Relaxed structures from a DFT study of As on Al's site in InAl7N8 (Cm)

They can include metastable forms and reference structures, such as a clean host or a free molecule. Learned potentials proposed many of the starting structures, and made any amorphous part.

A periodic cell (Al27AsIn4N32, charge -2), relaxed in r2SCAN:
64
Lattice="-5.0701 6.3149 5.4776 5.0701 6.3149 -5.4776 -5.1002 6.3149 -5.4806" pbc="T T T"
Al 0.017 11.034 -8.191
N -0.731 9.48 -7.438
As -2.963 12.638 -7.398
Al -2.617 9.449 -7.323
Al -2.618 15.816 -7.326
In -5.095 6.315 -5.471
N -2.99 6.315 -5.476
Al -0.018 6.315 -5.451
N -3.153 9.492 -5.468
In 0.034 9.478 -5.483
N 2.138 9.527 -5.505
N -3.152 15.767 -5.47
N 1.937 6.316 -5.447
Al -5.102 9.482 -5.438
Al -5.101 15.778 -5.438
N -2.984 12.629 -5.119
Al -2.539 7.904 -4.552
Al 2.551 7.945 -4.564
N -0.68 7.781 -4.518
N -5.746 8.008 -4.457
N -5.711 10.948 -4.467
Al -2.516 11.03 -4.451
Al -2.516 14.228 -4.451
N -5.71 14.312 -4.467
N -5.747 17.252 -4.456
N -0.63 11.142 -4.436
N 1.744 4.458 -2.918
N 1.742 8.186 -2.927
N -3.148 4.62 -2.794
N -3.149 8.009 -2.792
Al -0.106 4.774 -2.729
Al -5.055 7.909 -2.713
Al -0.104 7.856 -2.729
Al -5.076 11.029 -2.727
Al 0.02 11.059 -2.703
Al -5.076 14.231 -2.727
N -3.173 11.016 -2.649
N -3.173 14.244 -2.649
N -0.966 6.314 -2.002
N -5.801 9.465 -1.961
N -0.7 12.63 -1.954
N -0.58 3.141 -1.792
Al -2.477 3.17 -1.829
N -4.986 6.314 -1.765
Al -2.901 6.315 -1.821
Al -2.478 9.46 -1.827
N -0.581 9.489 -1.79
Al -7.565 12.632 -1.816
N -5.645 12.63 -1.821
Al -2.592 12.63 -1.827
In 0.035 6.315 -0.122
N -2.934 9.42 -0.024
In -5.037 9.465 -0.007
Al -5.031 6.314 0.089
N -3.087 6.316 0.15
Al -7.608 11.041 0.925
Al -2.52 11.003 0.917
Al -2.482 4.752 0.977
N -5.7 7.802 1.041
Al -2.482 7.88 0.978
N -5.749 11.163 0.959
N -3.142 4.789 2.789
N -3.142 7.846 2.79
Al -5.05 7.886 2.775

A periodic cell (Al55AsIn8N64, charge -2), relaxed in r2SCAN:
128
Lattice="-10.1702 -6.3149 -0.003 10.1702 -6.3149 0.003 0.0301 -6.3149 10.9582" pbc="T T T"
Al -0.025 -9.483 0.039
N 1.918 -9.475 0.006
In -10.142 -6.316 0.001
Al -5.092 -6.315 0.015
N -3.148 -6.314 0.011
In -0.037 -6.315 0.003
N 2.068 -6.315 0
Al 5.04 -6.315 0.034
N 7.004 -6.315 0.015
N 1.918 -3.155 0.007
Al -0.025 -3.146 0.039
Al -2.522 -11.028 0.917
Al 2.575 -11.038 0.942
Al -7.594 -7.907 0.94
Al 2.503 -7.892 0.947
Al 7.647 -7.915 0.922
Al 2.503 -4.739 0.948
N -0.649 -10.948 1.021
N -0.684 -8.017 1.01
Al -2.566 -7.899 0.951
N -5.718 -7.785 0.985
N 4.365 -7.778 0.98
N 4.364 -4.853 0.98
N -5.719 -4.844 0.984
Al -2.566 -4.73 0.952
N -0.684 -4.612 1.009
N -0.65 -1.682 1.023
N -3.334 -10.789 2.548
N 6.837 -8.148 2.557
N 1.962 -10.944 2.704
N -8.208 -8.001 2.701
Al 5 -7.875 2.738
Al 5.002 -4.756 2.739
Al 5.022 -11.08 2.762
Al 0.04 -11.047 2.767
Al -10.13 -7.898 2.765
Al -5.147 -7.865 2.759
Al -0.048 -7.926 2.753
N 1.848 -7.915 2.753
N -3.21 -7.84 2.762
N -3.21 -4.787 2.762
Al -0.047 -4.704 2.753
N 1.849 -4.715 2.753
As -2.863 -12.626 3.539
N -0.735 -9.491 3.516
N -5.896 -6.315 3.502
N 4.218 -6.316 3.473
N -0.735 -3.138 3.516
Al -7.582 -9.488 3.646
Al 2.587 -9.457 3.649
Al 7.544 -9.501 3.629
Al -2.626 -9.441 3.624
Al 2.39 -6.315 3.64
N 0.141 -12.629 3.728
Al 2.227 -12.63 3.667
N -5.685 -9.474 3.675
N 4.485 -9.471 3.678
Al -2.529 -6.314 3.655
N -0.602 -6.314 3.663
In 5.032 -12.63 5.442
In 5.203 -6.314 5.364
N -8.038 -9.48 5.487
Al -5.092 -9.498 5.507
N -3.135 -9.481 5.498
In 0.021 -9.467 5.46
N 2.132 -9.465 5.49
N 7.035 -9.464 5.502
Al 5.079 -9.447 5.51
N -2.995 -6.315 5.483
Al -0.037 -6.315 5.517
N 1.897 -6.315 5.506
In 0.021 -3.163 5.461
Al 0.08 -12.63 5.57
N 2.046 -12.63 5.636
N -2.925 -12.631 5.862
Al -7.593 -11.066 6.414
Al 7.623 -11.055 6.425
Al -2.547 -7.89 6.421
Al 2.577 -7.879 6.417
Al -2.476 -14.233 6.502
Al 2.595 -14.226 6.461
N -0.592 -14.119 6.514
N -0.592 -11.14 6.515
N -5.723 -10.973 6.466
Al -2.476 -11.028 6.502
Al 2.594 -11.033 6.462
N 4.471 -10.915 6.499
N -5.699 -8.029 6.495
N 4.447 -7.971 6.468
N -0.666 -7.781 6.491
N -0.666 -4.848 6.492
Al 0.034 -14.2 8.248
N -8.242 -11.075 8.228
Al 0.034 -11.059 8.248
Al -5.062 -11.038 8.207
Al 5.098 -11.027 8.236
N 7.012 -11.04 8.242
Al -5.072 -7.916 8.233
N -3.158 -7.904 8.239
Al 0.011 -7.872 8.226
N 1.928 -7.87 8.231
Al 5.108 -7.907 8.21
Al 0.012 -4.758 8.226
N -3.155 -14.264 8.287
N 1.941 -14.203 8.267
N 1.941 -11.056 8.267
N -3.155 -10.994 8.287
N -0.685 -12.629 8.992
N -5.772 -9.482 8.993
N 4.398 -9.462 8.997
N -0.687 -6.315 9.005
Al -2.465 -15.798 9.127
N -0.544 -15.799 9.143
Al 2.514 -15.797 9.131
Al -7.546 -12.63 9.119
N -5.628 -12.63 9.125
Al -2.581 -12.63 9.107
Al 2.604 -12.629 9.14
N 4.525 -12.629 9.136
Al 7.591 -12.63 9.129
Al -2.465 -9.461 9.128
N -0.544 -9.46 9.143
Al 2.514 -9.462 9.132
N -2.923 -15.777 10.923
N -2.923 -9.482 10.924
In 5.142 -15.766 10.956
N -8 -12.63 10.952
In 5.142 -9.494 10.958

A periodic cell (Al27AsIn4N32, charge -2), relaxed in r2SCAN:
64
Lattice="-5.0701 6.3149 5.4776 5.0701 6.3149 -5.4776 -5.1002 6.3149 -5.4806" pbc="T T T"
Al 0.013 11.049 -8.186
As -2.469 12.635 -7.847
N -0.76 9.509 -7.423
Al -2.655 9.463 -7.287
Al -2.646 15.826 -7.28
N -0.229 12.652 -7.236
N -3.024 6.331 -5.456
In 5.031 6.332 -5.459
In 0.015 9.485 -5.468
In -4.978 12.645 -5.519
Al -0.049 6.329 -5.446
Al -5.13 9.515 -5.424
N -3.181 9.496 -5.431
N 2.116 9.507 -5.44
Al -0.043 12.65 -5.38
Al -5.127 15.777 -5.426
N -3.18 15.795 -5.429
N -3.038 12.65 -4.968
N -0.718 7.794 -4.493
Al -2.576 7.911 -4.528
Al 2.55 7.872 -4.494
N -5.724 8.047 -4.451
N -5.757 10.971 -4.451
N -5.758 14.321 -4.453
N -5.721 17.245 -4.456
Al -2.549 11.045 -4.426
N -0.655 11.148 -4.423
Al -2.549 14.25 -4.421
N 1.688 4.455 -2.879
N 1.711 8.174 -2.852
N -3.145 4.711 -2.708
Al -0.125 4.728 -2.733
Al -5.052 7.935 -2.707
Al -0.116 7.924 -2.731
N -3.14 7.952 -2.714
Al -5.109 11.043 -2.713
Al -0.015 11.078 -2.689
Al -5.113 14.25 -2.714
N -3.211 10.987 -2.62
N -3.215 14.306 -2.615
N -0.752 6.329 -1.949
N -5.822 9.472 -1.94
Al -2.648 12.646 -1.852
N -0.744 12.645 -1.949
N -0.623 3.149 -1.77
Al -2.512 3.182 -1.765
Al -2.685 6.332 -1.779
Al -2.505 9.479 -1.773
N -0.613 9.507 -1.779
Al -7.597 12.644 -1.797
N -5.684 12.646 -1.81
In -5.043 9.499 0.015
N -2.945 9.468 0.027
N -3.196 12.648 -0.018
N -3.136 6.33 0.103
Al -2.522 4.759 0.995
Al -2.523 7.904 0.992
Al -7.651 11.065 0.953
Al -2.519 11.105 0.981
N -5.796 11.184 0.983
N -5.725 7.835 1.057
N -3.175 4.799 2.81
Al -5.085 7.899 2.791
N -3.175 7.855 2.808

A periodic cell (Al55AsIn8N64, charge -2), relaxed in r2SCAN:
128
Lattice="-10.1702 -6.3149 -0.003 10.1702 -6.3149 0.003 0.0301 -6.3149 10.9582" pbc="T T T"
In -5.026 -9.499 0.003
N -2.924 -9.503 0.01
Al -0.009 -9.468 0.03
N 1.936 -9.471 0.016
In -10.141 -6.315 0.009
N -8.019 -6.314 -0.001
Al -5.075 -6.314 0.028
N -3.13 -6.315 0.034
Al 5.043 -6.314 0.024
Al -0.008 -3.161 0.03
N 1.937 -3.158 0.016
In -5.024 -3.128 0.004
N -2.922 -3.127 0.009
Al 2.585 -11.041 0.943
Al -7.586 -7.903 0.941
Al 2.516 -7.889 0.944
Al 2.517 -4.74 0.945
Al -2.498 -11.117 0.977
N -0.605 -10.922 1.004
N -0.655 -8.009 1.02
Al -2.54 -7.917 0.963
N -5.708 -7.79 0.997
N 4.371 -7.774 0.988
Al 7.673 -7.827 0.982
N 4.372 -4.854 0.989
N -5.708 -4.838 0.996
Al -2.54 -4.713 0.962
N -0.655 -4.62 1.019
N -0.604 -1.708 1.004
N -3.353 -10.803 2.611
N 6.812 -8.15 2.609
Al 0.062 -11.031 2.745
N 1.967 -10.989 2.734
N -8.203 -7.955 2.731
Al -10.109 -7.912 2.742
Al 4.997 -7.911 2.738
Al 4.999 -4.72 2.738
Al 5.062 -11.073 2.765
Al -5.108 -7.871 2.762
Al -0.018 -7.917 2.762
N 1.897 -7.907 2.769
N -3.183 -7.847 2.776
N -3.184 -4.785 2.775
Al -0.018 -4.712 2.762
N 1.897 -4.722 2.769
As -2.425 -12.631 3.143
N -0.717 -9.488 3.514
N -5.838 -6.315 3.515
N 4.364 -6.315 3.518
N -0.718 -3.141 3.514
N -0.131 -12.628 3.703
Al 2.393 -12.629 3.664
Al -7.579 -9.475 3.663
N -5.689 -9.455 3.686
Al -2.619 -9.452 3.654
Al 2.591 -9.469 3.666
N 4.48 -9.49 3.69
Al 7.549 -9.494 3.656
Al -2.503 -6.315 3.662
N -0.578 -6.314 3.669
Al 2.481 -6.315 3.662
In -4.954 -12.629 5.431
In 5.081 -12.629 5.465
N -8.047 -9.475 5.492
Al -5.09 -9.487 5.522
N -3.136 -9.466 5.517
In 0.013 -9.477 5.471
N 2.123 -9.47 5.494
Al 5.08 -9.457 5.525
N 7.034 -9.478 5.519
In 10.183 -9.467 5.473
N -2.965 -6.315 5.492
Al -0.013 -6.314 5.519
N 1.93 -6.315 5.508
Al 0.014 -12.629 5.554
N 1.999 -12.629 5.57
N -3.021 -12.63 5.975
Al -7.59 -11.056 6.428
Al 7.643 -11.053 6.437
Al -2.527 -7.89 6.435
Al 2.58 -7.888 6.431
Al -2.51 -14.225 6.518
Al 2.578 -14.215 6.45
N -0.617 -14.114 6.515
N -0.617 -11.144 6.516
Al -2.51 -11.034 6.518
Al 2.578 -11.043 6.451
N -5.731 -10.949 6.486
N 4.456 -10.929 6.502
N -5.715 -8.015 6.499
N 4.439 -7.995 6.489
N -0.644 -7.779 6.497
N -0.644 -4.85 6.497
Al 0.022 -14.197 8.244
N -8.234 -11.073 8.24
Al 0.022 -11.061 8.244
Al -5.05 -11.031 8.224
Al 5.1 -11.028 8.241
N 7.016 -11.039 8.24
Al -5.071 -7.915 8.238
N -3.155 -7.905 8.237
Al 0.022 -7.871 8.237
N 1.936 -7.87 8.242
Al 5.12 -7.913 8.226
Al 0.021 -4.758 8.237
N -3.151 -14.29 8.332
N 1.934 -14.198 8.257
N 1.935 -11.061 8.257
N -3.151 -10.969 8.331
N -0.69 -12.629 8.99
N -5.767 -9.475 9.009
N 4.404 -9.469 9.011
N -0.683 -6.314 9.009
N -0.533 -15.797 9.144
Al 2.522 -15.791 9.135
Al -7.533 -12.63 9.126
N -5.616 -12.629 9.137
Al -2.589 -12.629 9.113
Al 2.603 -12.629 9.134
N 4.514 -12.629 9.129
Al 7.589 -12.63 9.12
N -0.532 -9.462 9.143
Al 2.522 -9.468 9.135
Al -2.456 -15.814 9.162
Al -2.455 -9.444 9.161
N 7 -12.629 10.919
In 0.001 -12.63 10.952
N 2.109 -12.629 10.956

A periodic cell (Al27AsIn4N32, charge -1, atomic moments summing to 0.6 μB), relaxed in r2SCAN:
64
Lattice="-5.0701 6.3149 5.4776 5.0701 6.3149 -5.4776 -5.1002 6.3149 -5.4806" pbc="T T T"
Al 0.048 11.006 -8.169
N -0.69 9.456 -7.423
Al -2.6 9.46 -7.315
Al -2.599 15.802 -7.306
N -0.26 12.643 -7.192
As -2.304 12.325 -7.099
In -5.096 6.314 -5.457
N -2.99 6.313 -5.464
In 0.044 9.465 -5.464
N 2.143 9.498 -5.474
In -5.071 12.628 -5.501
Al -0.008 6.309 -5.426
N 1.945 6.305 -5.436
Al -5.099 9.463 -5.423
N -3.149 9.466 -5.438
Al -5.101 15.785 -5.422
N -3.152 15.783 -5.439
N -2.972 12.651 -5.258
N -0.673 7.777 -4.483
Al -2.533 7.882 -4.535
Al 2.546 7.916 -4.498
Al -2.498 11.019 -4.476
Al -2.501 14.255 -4.461
N -5.733 8 -4.426
N -5.7 10.937 -4.446
N -0.615 11.16 -4.424
N -5.707 14.313 -4.447
N -5.736 17.256 -4.419
N 1.706 4.377 -2.953
Al -0.066 4.696 -2.759
N 1.8 8.136 -2.84
N -3.122 4.7 -2.719
Al -5.039 7.926 -2.697
N -3.127 7.918 -2.729
Al -0.006 7.895 -2.736
Al -5.068 11.026 -2.7
N -3.156 11.016 -2.679
Al 0.032 11.061 -2.679
Al -5.066 14.213 -2.706
N -3.159 14.23 -2.674
N -0.69 6.302 -1.972
N -5.767 9.466 -1.932
N -0.693 12.628 -1.939
Al -2.479 3.15 -1.798
N -0.594 3.124 -1.772
Al -2.598 6.314 -1.811
Al -2.462 9.456 -1.828
N -0.568 9.485 -1.784
Al -7.549 12.619 -1.8
N -5.626 12.624 -1.8
Al -2.579 12.624 -1.809
N -2.911 9.416 -0.035
In -5.01 9.477 0.027
Al -4.968 6.319 0.137
N -3.049 6.307 0.081
Al -2.53 10.995 0.931
Al -7.618 11.053 0.937
Al -2.475 4.722 0.994
Al -2.48 7.895 0.994
N -5.774 11.162 0.974
N -5.688 7.791 1.051
N -3.131 4.785 2.792
N -3.124 7.82 2.797
Al -5.034 7.882 2.795

A periodic cell (Al27AsIn4N32, charge +2), relaxed in HSE06:
64
Lattice="-5.0701 6.3149 5.4776 5.0701 6.3149 -5.4776 -5.1002 6.3149 -5.4806" pbc="T T T"
Al -0.023 10.987 -8.232
N -0.736 9.473 -7.431
Al -2.606 9.433 -7.273
As -2.519 12.631 -7.3
N -0.684 12.63 -7.301
Al -2.607 15.829 -7.274
N -2.99 12.63 -5.556
N -2.972 6.316 -5.478
N 1.913 6.315 -5.456
N -3.17 9.469 -5.451
In 0.001 9.469 -5.483
N 2.102 9.461 -5.462
N -3.17 15.791 -5.451
Al -0.046 6.316 -5.448
Al -5.125 9.471 -5.447
Al -5.125 15.79 -5.447
Al 2.557 7.878 -4.577
N -0.66 7.789 -4.463
Al -2.546 7.882 -4.523
N -5.754 7.992 -4.476
N -5.751 10.938 -4.468
Al -2.542 11.009 -4.515
N -0.68 11.156 -4.476
N -5.751 14.323 -4.468
Al -2.542 14.252 -4.515
N -5.754 17.268 -4.476
Al -5.094 7.959 -2.755
N -3.199 4.726 -2.707
Al -0.076 4.76 -2.716
N 1.923 4.831 -2.666
N 1.923 7.8 -2.666
N -3.2 7.905 -2.707
Al -0.076 7.872 -2.716
Al -5.106 11.04 -2.723
N -3.188 11.037 -2.729
Al -0.026 11.069 -2.723
Al -5.106 14.22 -2.723
N -3.188 14.223 -2.729
N -5.807 9.473 -1.954
N -0.718 12.63 -1.96
N -0.725 6.316 -1.946
Al -2.505 3.155 -1.823
N -0.576 3.166 -1.82
Al -2.614 6.315 -1.823
Al -2.506 9.475 -1.822
N -0.577 9.466 -1.819
Al -7.587 12.63 -1.834
N -5.669 12.63 -1.821
Al -2.606 12.63 -1.838
N -3.164 6.316 0.024
In -0.055 6.316 0.01
In -5.069 9.477 -0.005
N -2.968 9.485 0.017
In -10.14 12.63 -0.023
Al -5.086 6.315 0.094
Al -2.513 11.068 0.901
Al -2.535 4.725 0.957
N -5.75 7.789 1.001
Al -2.535 7.906 0.958
Al -7.616 11.063 0.954
N -5.73 11.158 1.015
N -3.178 4.74 2.76
Al -5.096 7.877 2.754
N -3.178 7.892 2.761

A periodic cell (Al27AsIn4N32, charge +1, net moment 1 μB), relaxed in HSE06:
64
Lattice="-5.0701 6.3149 5.4776 5.0701 6.3149 -5.4776 -5.1002 6.3149 -5.4806" pbc="T T T"
Al -0.008 10.998 -8.208
N -0.737 9.47 -7.427
As -2.495 12.631 -7.351
Al -2.621 9.414 -7.286
N -0.516 12.629 -7.251
Al -2.622 15.848 -7.287
In -5.096 6.317 -5.482
N -2.995 6.316 -5.471
In -0.003 9.472 -5.477
N 2.099 9.482 -5.474
N -2.98 12.63 -5.522
Al -0.047 6.316 -5.436
N 1.911 6.316 -5.438
Al -5.131 9.47 -5.44
N -3.177 9.47 -5.448
Al -5.131 15.792 -5.44
N -3.176 15.792 -5.448
N -0.681 7.791 -4.473
Al -2.556 7.887 -4.527
Al 2.534 7.908 -4.549
N -5.762 7.998 -4.454
N -5.746 10.944 -4.466
Al -2.543 11.024 -4.517
N -0.673 11.16 -4.463
Al -2.543 14.237 -4.518
N -5.746 14.318 -4.466
N -5.762 17.264 -4.455
N -3.18 4.717 -2.711
Al -0.078 4.732 -2.725
N 1.844 4.653 -2.73
Al -5.079 7.948 -2.73
N -3.18 7.915 -2.711
Al -0.079 7.9 -2.725
N 1.842 7.983 -2.734
Al -5.106 11.042 -2.719
N -3.191 11.04 -2.723
Al -0.026 11.074 -2.713
Al -5.106 14.22 -2.72
N -3.191 14.222 -2.724
N -0.713 6.316 -1.959
N -5.808 9.477 -1.95
N -0.727 12.631 -1.948
Al -2.51 3.15 -1.822
N -0.598 3.147 -1.806
Al -2.611 6.316 -1.823
Al -2.511 9.482 -1.822
N -0.599 9.486 -1.806
Al -7.59 12.632 -1.821
N -5.669 12.631 -1.812
Al -2.614 12.631 -1.823
N -3.13 6.316 0.037
In -0.03 6.315 -0.005
In -5.072 9.475 0
N -2.971 9.466 0.004
Al -5.058 6.316 0.098
Al -2.536 11.04 0.929
Al -2.528 4.733 0.964
N -5.744 7.788 1.014
Al -2.528 7.9 0.964
Al -7.625 11.06 0.951
N -5.751 11.156 1.005
N -3.179 4.773 2.765
Al -5.096 7.873 2.765
N -3.179 7.861 2.765

A periodic cell (Al27AsIn4N32), relaxed in HSE06:
64
Lattice="-5.0701 6.3149 5.4776 5.0701 6.3149 -5.4776 -5.1002 6.3149 -5.4806" pbc="T T T"
Al 0.072 11.028 -8.205
N -0.747 9.504 -7.448
As -2.542 12.63 -7.417
Al -2.644 9.478 -7.309
Al -2.644 15.782 -7.309
N -3.067 12.63 -5.572
In -5.098 6.315 -5.479
Al -0.038 6.315 -5.464
N 1.917 6.315 -5.46
N -3.174 9.486 -5.478
In -0.003 9.496 -5.499
N 2.103 9.468 -5.473
N -3.173 15.774 -5.479
Al -5.123 9.454 -5.442
Al -5.123 15.806 -5.442
Al -2.534 7.908 -4.564
Al -2.563 11.054 -4.552
Al -2.563 14.206 -4.552
N -0.668 7.794 -4.52
Al 2.52 7.891 -4.537
N -5.726 10.921 -4.469
N -0.68 11.18 -4.48
N -5.726 14.339 -4.469
N -5.768 7.987 -4.441
N -5.768 17.272 -4.441
N -3.098 4.61 -2.783
N -3.097 8.021 -2.783
N 1.749 4.749 -2.727
Al -0.173 4.754 -2.732
Al -4.998 7.917 -2.728
Al -0.172 7.876 -2.732
N 1.749 7.881 -2.727
Al -5.106 11.025 -2.727
N -3.192 11.062 -2.737
Al -0.024 11.072 -2.73
Al -5.107 14.235 -2.727
N -3.192 14.198 -2.737
N -0.847 6.315 -1.977
N -5.817 9.441 -1.971
N -0.713 12.63 -1.955
Al -2.492 3.116 -1.837
N -0.592 3.127 -1.806
N -4.891 6.315 -1.768
Al -2.85 6.315 -1.822
Al -2.492 9.515 -1.837
N -0.592 9.503 -1.806
Al -7.597 12.63 -1.835
N -5.676 12.63 -1.834
Al -2.603 12.63 -1.84
In -0.113 6.315 -0.047
In -5.074 9.449 -0.021
N -2.967 9.477 0.004
N -8.064 12.63 -0.005
Al -4.959 6.315 0.083
N -3.029 6.315 0.161
Al -7.604 11.037 0.913
Al -2.55 11.054 0.941
Al -2.498 4.714 0.983
N -5.75 7.766 0.997
Al -2.498 7.917 0.983
N -5.738 11.151 0.957
Al -5.095 7.873 2.748
N -3.176 4.738 2.773
N -3.176 7.892 2.773

A periodic cell (Al27AsIn4N32, charge -1, net moment 1 μB), relaxed in HSE06:
64
Lattice="-5.0701 6.3149 5.4776 5.0701 6.3149 -5.4776 -5.1002 6.3149 -5.4806" pbc="T T T"
Al 0.062 11.027 -8.214
As -2.468 12.63 -7.719
N -0.752 9.508 -7.448
Al -2.651 9.49 -7.313
Al -2.65 15.77 -7.313
Al -0.04 6.315 -5.473
In 5.062 6.315 -5.475
N -3.169 9.493 -5.474
In 0.006 9.489 -5.497
N 2.108 9.488 -5.477
N -3.169 15.768 -5.474
Al -5.115 9.48 -5.445
Al -5.115 15.779 -5.445
N -3.054 12.63 -5.272
Al -2.55 7.909 -4.568
Al 2.537 7.89 -4.553
N -0.689 7.788 -4.532
N -5.745 8.012 -4.463
N -5.74 10.934 -4.468
Al -2.557 11.061 -4.499
N -0.662 11.156 -4.458
Al -2.557 14.2 -4.499
N -5.74 14.326 -4.468
N -5.745 17.249 -4.463
N -3.105 4.634 -2.776
N 1.725 4.668 -2.815
N -3.105 7.996 -2.776
N 1.725 7.963 -2.814
Al -0.167 4.748 -2.748
Al -5.007 7.918 -2.736
Al -0.167 7.883 -2.748
Al -5.106 11.022 -2.731
N -3.197 11.023 -2.68
Al -0.017 11.066 -2.718
Al -5.106 14.238 -2.731
N -3.197 14.237 -2.68
N -0.822 6.315 -1.97
N -5.822 9.437 -1.97
N -0.719 12.63 -1.956
Al -2.492 3.139 -1.82
N -0.594 3.136 -1.803
N -4.967 6.315 -1.767
Al -2.835 6.315 -1.806
Al -2.492 9.492 -1.82
N -0.594 9.494 -1.803
Al -7.595 12.63 -1.832
N -5.678 12.63 -1.838
Al -2.617 12.63 -1.848
In -0.004 6.315 -0.05
In -5.064 9.456 -0.019
N -2.962 9.458 0.001
N -8.074 12.63 -0.006
N -3.165 12.63 -0.005
Al -5.014 6.315 0.09
N -3.068 6.315 0.149
Al -7.62 11.036 0.909
Al -2.533 11.055 0.924
N -5.759 11.157 0.946
Al -2.503 4.728 0.983
N -5.732 7.789 1.02
Al -2.503 7.903 0.983
N -3.172 4.747 2.787
Al -5.087 7.879 2.76
N -3.172 7.884 2.787

A periodic cell (Al27AsIn4N32, charge -2), relaxed in HSE06:
64
Lattice="-5.0701 6.3149 5.4776 5.0701 6.3149 -5.4776 -5.1002 6.3149 -5.4806" pbc="T T T"
Al 0.009 11.015 -8.198
Al -2.674 9.454 -7.358
N -0.754 9.475 -7.445
Al 2.555 9.431 -7.304
Al -2.588 15.711 -7.28
As -2.31 13.099 -7.154
Al -0.05 6.3 -5.462
In 5.03 6.312 -5.457
N -3.193 9.474 -5.48
In -0.018 9.482 -5.498
N 2.084 9.471 -5.476
N -3.214 15.795 -5.455
Al -5.144 9.448 -5.428
N -3.096 12.64 -5.384
Al -2.571 7.896 -4.579
Al -2.568 11.05 -4.551
Al -2.541 14.222 -4.557
N -0.716 7.781 -4.545
Al 2.478 7.881 -4.523
N -5.74 10.925 -4.466
N -0.673 11.169 -4.468
N -5.74 14.314 -4.475
N -5.797 7.984 -4.406
N -5.783 17.253 -4.448
N 1.638 4.346 -2.958
N -3.142 4.605 -2.774
Al -0.114 4.689 -2.771
Al -0.169 7.868 -2.764
N -3.124 7.983 -2.793
N 1.671 8.05 -2.836
Al -5.032 7.936 -2.68
Al -0.005 11.047 -2.713
Al -5.082 11.058 -2.737
N -3.179 11.054 -2.737
Al -5.106 14.228 -2.735
N -3.195 14.208 -2.719
N -0.831 6.282 -2.009
N -5.747 9.521 -1.962
Al -2.507 9.487 -1.861
N -0.715 12.614 -1.95
N -0.641 3.093 -1.762
N -4.93 6.289 -1.754
Al -2.843 6.288 -1.829
N -0.621 9.488 -1.815
Al -7.596 12.587 -1.819
N -5.671 12.636 -1.831
Al -2.605 12.627 -1.841
In -0.091 6.297 -0.08
N -2.95 9.42 -0.061
In -5.051 9.463 0.01
Al -0.048 9.476 0.031
N -8.108 12.622 0
N -3.168 12.61 0.01
Al -4.963 6.32 0.108
N -3.04 6.292 0.15
Al -7.652 11.035 0.921
N -5.808 11.156 0.936
Al -2.51 4.697 1.005
N -5.717 7.778 1.04
Al -2.513 7.9 0.989
Al -2.581 10.996 0.97
N -3.161 4.72 2.799
N -3.161 7.793 2.791
Al -5.068 7.876 2.781

A periodic cell (Al27AsIn4N32, charge -4), relaxed in HSE06:
64
Lattice="-5.0701 6.3149 5.4776 5.0701 6.3149 -5.4776 -5.1002 6.3149 -5.4806" pbc="T T T"
Al -0.117 11.071 -8.14
As -2.838 11.883 -7.544
N -0.703 9.419 -7.423
Al -2.615 9.454 -7.303
Al -2.629 15.804 -7.298
N -3.022 6.305 -5.45
In 5.048 6.327 -5.454
In 0.029 9.483 -5.468
N 2.123 9.51 -5.464
Al -0.021 6.316 -5.433
N -3.185 9.421 -5.421
Al -5.12 9.48 -5.413
Al -5.113 15.766 -5.44
N -3.165 15.807 -5.433
N -3.001 12.72 -5.108
Al -2.541 11.075 -4.557
N -0.69 7.786 -4.514
Al -2.55 7.882 -4.538
Al 2.506 7.9 -4.456
N -5.719 10.963 -4.455
N -5.715 14.293 -4.468
N -5.741 17.239 -4.471
N -5.773 8.006 -4.428
N -0.642 11.157 -4.438
Al -2.513 14.273 -4.437
N 1.586 3.99 -3.24
N 1.71 8.264 -2.88
N -3.168 7.987 -2.796
N -3.204 4.658 -2.735
Al -0.053 4.778 -2.708
Al -5.074 7.938 -2.687
Al -0.058 7.888 -2.735
Al -5.071 11.029 -2.719
N -3.169 11.024 -2.697
Al 0.024 11.069 -2.7
Al -5.066 14.21 -2.732
N -3.168 14.269 -2.628
N -0.919 6.361 -1.971
N -5.789 9.491 -1.91
Al -2.473 9.462 -1.895
Al -2.593 12.637 -1.853
N -0.698 12.648 -1.949
Al -2.503 3.19 -1.788
Al -2.891 6.338 -1.79
N -0.592 9.516 -1.799
Al -7.557 12.608 -1.779
N -5.635 12.616 -1.803
N -0.615 3.152 -1.746
N -5.044 6.37 -1.726
In 0.1 6.303 -0.134
N -2.906 9.37 -0.132
N -3.147 12.617 0.002
Al -5.053 6.348 0.114
In -4.991 9.523 0.055
N -3.101 6.311 0.169
Al -2.516 10.975 0.868
Al -2.495 4.742 1.009
Al -2.49 7.897 1.001
Al -7.65 11.056 0.977
N -5.802 11.198 0.987
N -5.686 7.849 1.069
N -3.139 4.804 2.817
N -3.122 7.774 2.835
Al -5.019 7.929 2.801
